Relaxed structures: I4/mmm TiAl3(101) on I41/a NbO2(101)

6 cells of TiAl3(101) on 1 of NbO2(101), with [1-5-1] along [1-1-1]; the film is strained by +0.3% and −4.9% in the plane and +2.1% along its normal. The learned potential PET-MAD placed the film on the substrate, for up to three pairs of terminations. DFT then relaxed up to 6 Å on each side of the interface, with the rest of the substrate held and the rest of the film rigid, and the same atoms of each slab alone.

The strained slab of I4/mmm TiAl3(101) alone (72 Al and 24 Ti atoms), relaxed in r2SCAN+rVV10:
96
Lattice="10.1292 0 0 0.8843 10.0905 0 0 0 26.88" pbc="T T F"
Al 5.158 0.916 6.838
Al 1.929 2.598 6.838
Al 8.83 4.279 6.838
Al 5.601 5.961 6.838
Al 2.372 7.643 6.838
Al 9.272 9.325 6.838
Ti 0.726 0.076 7.648
Ti 7.626 1.758 7.648
Ti 4.397 3.439 7.648
Ti 1.168 5.121 7.648
Ti 8.068 6.803 7.648
Ti 4.839 8.485 7.648
Al 3.179 0.989 8.556
Al 10.079 2.671 8.556
Al 6.851 4.353 8.556
Al 3.621 6.034 8.556
Al 10.522 7.716 8.556
Al 7.293 9.398 8.556
Al 8.882 0.211 9.453
Al 5.653 1.893 9.453
Al 2.424 3.575 9.453
Al 9.325 5.256 9.453
Al 6.096 6.938 9.453
Al 2.866 8.62 9.453
Al 1.228 1.129 10.368
Al 8.128 2.811 10.368
Al 4.899 4.493 10.368
Al 1.67 6.175 10.368
Al 8.57 7.856 10.368
Al 5.341 9.538 10.368
Ti 6.923 0.346 11.267
Ti 3.694 2.028 11.267
Ti 0.465 3.709 11.267
Ti 7.365 5.391 11.267
Ti 4.136 7.073 11.267
Ti 0.907 8.755 11.267
Al 9.387 1.249 12.146
Al 6.158 2.931 12.146
Al 2.929 4.612 12.146
Al 9.829 6.294 12.146
Al 6.6 7.976 12.146
Al 3.371 9.658 12.146
Al 4.95 0.463 13.042
Al 1.721 2.145 13.042
Al 8.621 3.827 13.042
Al 5.392 5.509 13.042
Al 2.163 7.191 13.042
Al 9.063 8.872 13.042
Al 7.429 1.383 13.938
Al 4.2 3.065 13.938
Al 0.972 4.747 13.938
Al 7.872 6.428 13.938
Al 4.643 8.11 13.938
Al 1.414 9.792 13.938
Ti 2.995 0.608 14.823
Ti 9.895 2.289 14.823
Ti 6.666 3.971 14.823
Ti 3.437 5.653 14.823
Ti 10.338 7.335 14.823
Ti 7.109 9.017 14.823
Al 5.454 1.509 15.7
Al 2.225 3.19 15.7
Al 9.126 4.872 15.7
Al 5.897 6.554 15.7
Al 2.668 8.236 15.7
Al 9.568 9.917 15.7
Al 1.031 0.738 16.579
Al 7.931 2.42 16.579
Al 4.702 4.102 16.579
Al 1.473 5.784 16.579
Al 8.373 7.465 16.579
Al 5.144 9.147 16.579
Al 3.497 1.638 17.465
Al 10.397 3.319 17.465
Al 7.168 5.001 17.465
Al 3.939 6.683 17.465
Al 10.839 8.365 17.465
Al 7.61 10.046 17.465
Ti 9.197 0.868 18.358
Ti 5.968 2.55 18.358
Ti 2.739 4.232 18.358
Ti 9.639 5.913 18.358
Ti 6.41 7.595 18.358
Ti 3.181 9.277 18.358
Al 4.707 0.01 19.259
Al 1.478 1.692 19.259
Al 8.378 3.373 19.259
Al 5.149 5.055 19.259
Al 1.92 6.737 19.259
Al 8.82 8.419 19.259
Al 7.112 0.749 20
Al 3.883 2.43 20
Al 0.654 4.112 20
Al 7.554 5.794 20
Al 4.325 7.476 20
Al 1.096 9.157 20

The interface (72 Al, 80 Nb, 160 O and 24 Ti atoms), relaxed in r2SCAN+rVV10:
336
Lattice="10.1292 0 0 0.8843 10.0905 0 0 0 56" pbc="T T F"
O 0.945 3.192 7.207
O 6.449 8.143 7.193
O 0.707 0.341 7.893
O 8.221 3.201 7.906
O 6.202 5.37 7.907
O 3.575 8.197 7.897
Nb 9.631 1.875 8.15
Nb 5.019 6.898 8.16
Nb 7.592 9.232 8.178
Nb 2.046 4.196 8.285
O 8.15 0.494 8.374
O 3.502 5.513 8.437
O 5.434 2.696 8.691
O 0.814 7.722 8.701
Nb 2.175 8.957 8.941
Nb 6.799 3.905 8.976
O 5.3 0.012 9.129
O 2.734 2.771 9.328
O 0.689 5.025 9.32
O 8.258 7.812 9.286
Nb 4.08 1.415 9.618
Nb 9.589 6.466 9.676
O 10.158 2.322 9.975
O 5.5 7.425 9.99
O 2.607 0.036 10.075
O 8.084 5.115 10.112
Nb 8.606 1.06 10.494
Nb 4.17 5.978 10.53
O 7.345 2.478 10.641
O 5.445 4.578 10.666
O 2.685 7.568 10.697
Nb 6.912 8.744 10.666
O 0.847 9.588 10.692
Nb 1.379 3.599 10.876
O 4.713 1.985 11.358
O 2.693 4.846 11.534
O 10.166 7.028 11.462
O 8.248 9.829 11.564
Nb 3.315 0.556 11.925
Nb 8.628 5.79 11.961
O 7.304 7.232 12.042
Nb 1.504 8.328 11.985
O 1.918 2.036 12.122
O 9.994 4.245 12.128
O 5.497 9.2 12.107
Nb 6.033 3.199 12.286
O 9.201 1.437 12.53
O 4.568 6.529 12.528
O 7.375 4.428 12.892
O 2.743 9.465 12.92
Nb 0.404 2.698 13.248
O 6.58 1.626 13.402
O 4.508 3.902 13.39
O 1.836 6.772 13.439
O 10.12 8.787 13.432
Nb 5.82 7.66 13.529
Nb 7.889 0.067 13.587
Nb 3.074 5.314 13.612
O 3.705 1.07 14.008
O 9.217 6.12 13.993
O 7.258 8.969 14.157
O 1.722 3.896 14.25
Nb 5.049 2.305 14.603
O 0.944 1.349 14.808
O 9.223 3.36 14.813
O 6.584 6.261 14.757
O 4.504 8.53 14.772
Nb 10.45 7.254 14.93
Nb 7.875 4.716 14.983
Nb 3.074 9.978 14.962
O 8.46 0.784 15.377
O 3.8 5.794 15.497
O 1.748 8.569 15.512
O 6.332 3.488 15.632
Nb 2.473 4.385 16.047
Nb 7.802 9.646 16.026
Nb 5.226 7.109 16.079
O 5.57 0.912 16.196
O 3.719 2.924 16.202
O 1.044 5.833 16.237
O 9.092 8.101 16.252
Nb 9.743 1.967 16.407
O 2.941 0.376 16.759
O 8.418 5.394 16.852
O 0.958 3.202 17.001
O 6.459 8.243 17.016
Nb 6.903 4.206 17.423
Nb 2.474 9.048 17.398
Nb 9.857 6.703 17.48
O 0.154 0.371 17.619
O 8.212 2.647 17.607
O 5.557 5.575 17.578
O 3.711 7.591 17.57
Nb 4.259 1.575 17.762
O 2.804 4.898 18.09
O 8.302 9.935 18.118
O 5.606 2.808 18.376
O 0.975 7.845 18.404
Nb 8.764 1.077 18.732
O 4.812 0.005 18.886
O 2.74 2.281 18.875
O 10.197 5.152 18.923
O 8.351 7.167 18.916
Nb 4.051 6.039 19.013
Nb 1.305 3.694 19.096
Nb 7.005 8.537 19.071
O 7.448 4.499 19.477
O 2.821 9.54 19.493
O 5.49 7.348 19.641
O 10.082 2.276 19.734
Nb 3.281 0.685 20.087
O 4.816 4.641 20.241
O 7.454 1.74 20.297
O 2.735 6.909 20.256
O 10.188 9.819 20.292
Nb 8.682 5.633 20.414
Nb 1.305 8.357 20.446
Nb 6.106 3.096 20.467
O 7.576 9.254 20.861
O 2.031 4.173 20.981
O 10.108 6.948 20.997
O 4.563 1.868 21.116
Nb 0.705 2.764 21.531
Nb 6.033 8.026 21.51
Nb 3.457 5.489 21.563
O 1.951 1.303 21.686
O 9.404 4.213 21.721
O 7.324 6.481 21.736
O 4.685 9.382 21.68
Nb 7.974 0.347 21.891
O 2.057 8.846 22.244
O 6.649 3.773 22.336
O 9.318 1.582 22.485
O 4.691 6.623 22.5
Nb 5.134 2.585 22.907
Nb 0.705 7.428 22.882
Nb 8.088 5.082 22.964
O 6.443 1.026 23.091
O 3.788 3.955 23.062
O 1.942 5.97 23.054
O 9.399 8.841 23.103
Nb 3.375 10.045 23.246
O 1.035 3.277 23.574
O 6.533 8.314 23.602
O 3.837 1.187 23.86
O 9.335 6.224 23.888
Nb 7.88 9.547 24.216
O 0.971 0.661 24.359
O 8.428 3.531 24.407
O 6.582 5.546 24.4
O 3.927 8.475 24.37
Nb 2.282 4.419 24.498
Nb 9.666 2.074 24.58
Nb 5.236 6.916 24.555
O 5.68 2.879 24.962
O 1.052 7.92 24.977
O 3.721 5.728 25.125
O 8.314 0.655 25.218
Nb 2.396 9.155 25.571
O 3.047 3.021 25.726
O 0.966 5.289 25.741
O 5.685 0.119 25.781
O 8.42 8.198 25.776
Nb 6.913 4.013 25.899
Nb 9.666 6.737 25.93
Nb 4.337 1.476 25.952
O 5.808 7.634 26.346
O 0.262 2.553 26.465
O 8.34 5.328 26.481
O 2.794 0.247 26.601
Nb 9.065 1.144 27.016
Nb 1.689 3.868 27.047
Nb 4.264 6.405 26.994
O 7.636 2.592 27.206
O 5.555 4.86 27.221
O 2.917 7.762 27.165
O 1.066 9.773 27.17
Nb 7.09 8.817 27.375
O 10.417 7.226 27.728
O 4.881 2.153 27.821
O 2.922 5.002 27.984
O 8.434 10.052 27.969
Nb 3.365 0.965 28.391
Nb 6.319 3.462 28.448
Nb 9.066 5.807 28.366
O 2.02 2.334 28.546
O 10.303 4.35 28.539
O 7.631 7.22 28.587
O 5.559 9.496 28.576
Nb 1.606 8.424 28.73
O 9.399 1.629 29.07
O 4.779 6.719 29.088
O 7.571 4.6 29.382
O 2.952 9.678 29.352
Nb 6.133 7.937 29.707
O 4.826 3.987 29.838
O 2.157 6.858 29.819
O 6.686 1.923 29.909
O 10.213 9.148 29.876
Nb 0.504 2.766 29.983
Nb 3.424 5.325 30.027
Nb 7.916 0.454 30.179
O 3.914 1.323 30.416
O 9.419 6.286 30.436
O 1.942 4.073 30.585
O 7.454 9.13 30.771
Nb 10.755 7.522 31.091
O 9.342 3.672 31.178
Nb 5.137 2.555 31.333
O 6.616 6.525 31.262
O 4.801 8.525 31.29
O 1.287 1.459 31.359
Nb 7.961 5.078 31.417
Nb 3.539 10.006 31.359
O 3.962 5.992 31.816
O 1.988 8.775 31.924
O 6.617 3.708 32.002
O 8.575 0.956 32.184
O 5.917 1.044 32.383
Nb 2.477 4.735 32.419
O 9.447 8.212 32.517
Nb 10.007 2.23 32.564
O 1.227 6.211 32.658
Nb 8.111 9.55 32.679
Nb 5.37 7.151 32.759
O 3.808 3.343 32.909
O 8.656 5.682 33.205
O 3.317 0.45 33.303
O 6.612 8.38 33.319
O 0.95 3.613 33.491
Nb 2.599 9.344 33.739
Nb 4.705 1.687 33.798
O 5.828 5.615 33.83
Nb 7.471 4.153 33.906
O 3.849 7.698 33.919
O 0.691 0.923 34.022
Nb 9.988 6.706 34.299
O 8.817 2.844 34.489
O 1.084 8.248 34.561
O 5.763 3.28 34.874
Al 0.404 3.988 35.202
Al 5.093 4.925 35.336
Al 6.42 0.576 35.59
Al 1.224 1.226 35.715
Al 3.71 7.57 35.709
Al 8.298 8.03 35.751
Al 8.795 2.045 36.306
Al 0.966 8.647 36.357
Al 2.463 5.239 36.483
Al 7.541 5.483 36.473
Al 3.712 1.911 36.579
Al 5.946 8.671 36.702
Ti 6.287 3.035 37.1
Ti 10.038 6.231 37.2
Ti 3.52 9.672 37.371
Ti 1.29 2.999 37.515
Ti 5.004 6.284 37.54
Ti 8.649 9.791 37.565
Al 0.135 0.591 38.22
Al 8.905 3.934 38.217
Al 2.421 7.302 38.214
Al 5.228 0.636 38.295
Al 3.862 3.917 38.288
Al 7.518 7.316 38.35
Al 10.077 8.244 39.148
Al 2.696 1.539 39.203
Al 7.733 1.68 39.187
Al 6.433 4.854 39.175
Al 1.31 4.968 39.185
Al 4.957 8.313 39.237
Al 5.247 2.554 40.13
Al 10.316 2.562 40.07
Al 3.873 5.91 40.081
Al 8.944 5.888 40.094
Al 2.456 9.273 40.065
Al 7.534 9.308 40.084
Ti 9.196 0.172 40.93
Ti 4.146 0.183 40.991
Ti 2.75 3.54 40.956
Ti 7.83 3.55 41.011
Ti 1.365 6.906 40.979
Ti 6.433 6.885 40.956
Al 1.645 1.17 41.863
Al 6.71 1.17 41.863
Al 5.316 4.533 41.863
Al 10.381 4.533 41.863
Al 3.923 7.897 41.863
Al 8.987 7.897 41.863
Al 4.187 2.143 42.758
Al 9.252 2.143 42.758
Al 2.794 5.506 42.758
Al 7.858 5.506 42.758
Al 1.4 8.87 42.758
Al 6.465 8.87 42.758
Al 1.661 3.117 43.654
Al 6.726 3.117 43.654
Al 5.332 6.48 43.654
Al 10.397 6.48 43.654
Al 3.939 9.844 43.654
Al 9.003 9.844 43.654
Ti 0.551 0.746 44.522
Ti 5.615 0.746 44.522
Ti 4.222 4.11 44.522
Ti 9.287 4.11 44.522
Ti 2.829 7.473 44.522
Ti 7.893 7.473 44.522
Al 3.102 1.735 45.415
Al 8.167 1.735 45.415
Al 1.709 5.098 45.415
Al 6.773 5.098 45.415
Al 5.38 8.462 45.415
Al 10.445 8.462 45.415
Al 0.565 2.707 46.306
Al 5.63 2.707 46.306
Al 4.236 6.071 46.306
Al 9.301 6.071 46.306
Al 2.843 9.434 46.306
Al 7.907 9.434 46.306
Al 4.517 0.325 47.223
Al 9.581 0.325 47.223
Al 3.123 3.688 47.223
Al 8.188 3.688 47.223
Al 1.73 7.052 47.223
Al 6.795 7.052 47.223
Ti 2.016 1.325 48.097
Ti 7.081 1.325 48.097
Ti 0.623 4.689 48.097
Ti 5.687 4.689 48.097
Ti 4.294 8.052 48.097
Ti 9.358 8.052 48.097
Al 4.633 2.315 48.93
Al 9.697 2.315 48.93
Al 3.239 5.679 48.93
Al 8.304 5.679 48.93
Al 1.846 9.042 48.93
Al 6.91 9.042 48.93

The strained slab of I4/mmm TiAl3(101) alone (72 Al and 24 Ti atoms), relaxed in r2SCAN+rVV10:
96
Lattice="10.1292 0 0 0.8843 10.0905 0 0 0 26.88" pbc="T T F"
Al 0.85 0.959 6.847
Al 5.915 0.959 6.847
Al 4.521 4.322 6.847
Al 9.586 4.322 6.847
Al 3.128 7.686 6.847
Al 8.193 7.686 6.847
Al 3.603 2.006 7.588
Al 8.667 2.006 7.588
Al 2.209 5.37 7.588
Al 7.274 5.37 7.588
Al 0.816 8.733 7.588
Al 5.881 8.733 7.588
Ti 1.181 3.034 8.476
Ti 6.246 3.034 8.476
Ti 4.852 6.397 8.476
Ti 9.917 6.397 8.476
Ti 3.459 9.761 8.476
Ti 8.524 9.761 8.476
Al 0.065 0.652 9.394
Al 5.129 0.652 9.394
Al 3.736 4.016 9.394
Al 8.8 4.016 9.394
Al 2.342 7.379 9.394
Al 7.407 7.379 9.394
Al 2.607 1.631 10.27
Al 7.672 1.631 10.27
Al 1.214 4.994 10.27
Al 6.278 4.994 10.27
Al 4.885 8.358 10.27
Al 9.949 8.358 10.27
Al 5.181 2.621 11.167
Al 10.246 2.621 11.167
Al 3.788 5.985 11.167
Al 8.852 5.985 11.167
Al 2.394 9.348 11.167
Al 7.459 9.348 11.167
Ti 4.062 0.244 12.046
Ti 9.127 0.244 12.046
Ti 2.669 3.607 12.046
Ti 7.733 3.607 12.046
Ti 1.275 6.971 12.046
Ti 6.34 6.971 12.046
Al 1.558 1.238 12.936
Al 6.623 1.238 12.936
Al 5.229 4.601 12.936
Al 10.294 4.601 12.936
Al 3.836 7.964 12.936
Al 8.901 7.964 12.936
Al 4.1 2.21 13.831
Al 9.165 2.21 13.831
Al 2.707 5.574 13.831
Al 7.771 5.574 13.831
Al 1.313 8.937 13.831
Al 6.378 8.937 13.831
Al 1.574 3.184 14.727
Al 6.639 3.184 14.727
Al 5.245 6.548 14.727
Al 10.31 6.548 14.727
Al 3.852 9.911 14.727
Al 8.917 9.911 14.727
Ti 0.464 0.814 15.595
Ti 5.529 0.814 15.595
Ti 4.135 4.177 15.595
Ti 9.2 4.177 15.595
Ti 2.742 7.541 15.595
Ti 7.806 7.541 15.595
Al 3.016 1.802 16.488
Al 8.08 1.802 16.488
Al 1.622 5.166 16.488
Al 6.687 5.166 16.488
Al 5.293 8.53 16.488
Al 10.358 8.53 16.488
Al 0.478 2.775 17.379
Al 5.543 2.775 17.379
Al 4.149 6.139 17.379
Al 9.214 6.139 17.379
Al 2.756 9.502 17.379
Al 7.821 9.502 17.379
Al 4.43 0.393 18.296
Al 9.495 0.393 18.296
Al 3.037 3.756 18.296
Al 8.101 3.756 18.296
Al 1.643 7.119 18.296
Al 6.708 7.119 18.296
Ti 1.929 1.393 19.17
Ti 6.994 1.393 19.17
Ti 0.536 4.756 19.17
Ti 5.601 4.756 19.17
Ti 4.207 8.12 19.17
Ti 9.272 8.12 19.17
Al 4.546 2.383 20.003
Al 9.611 2.383 20.003
Al 3.153 5.747 20.003
Al 8.217 5.747 20.003
Al 1.759 9.11 20.003
Al 6.824 9.11 20.003
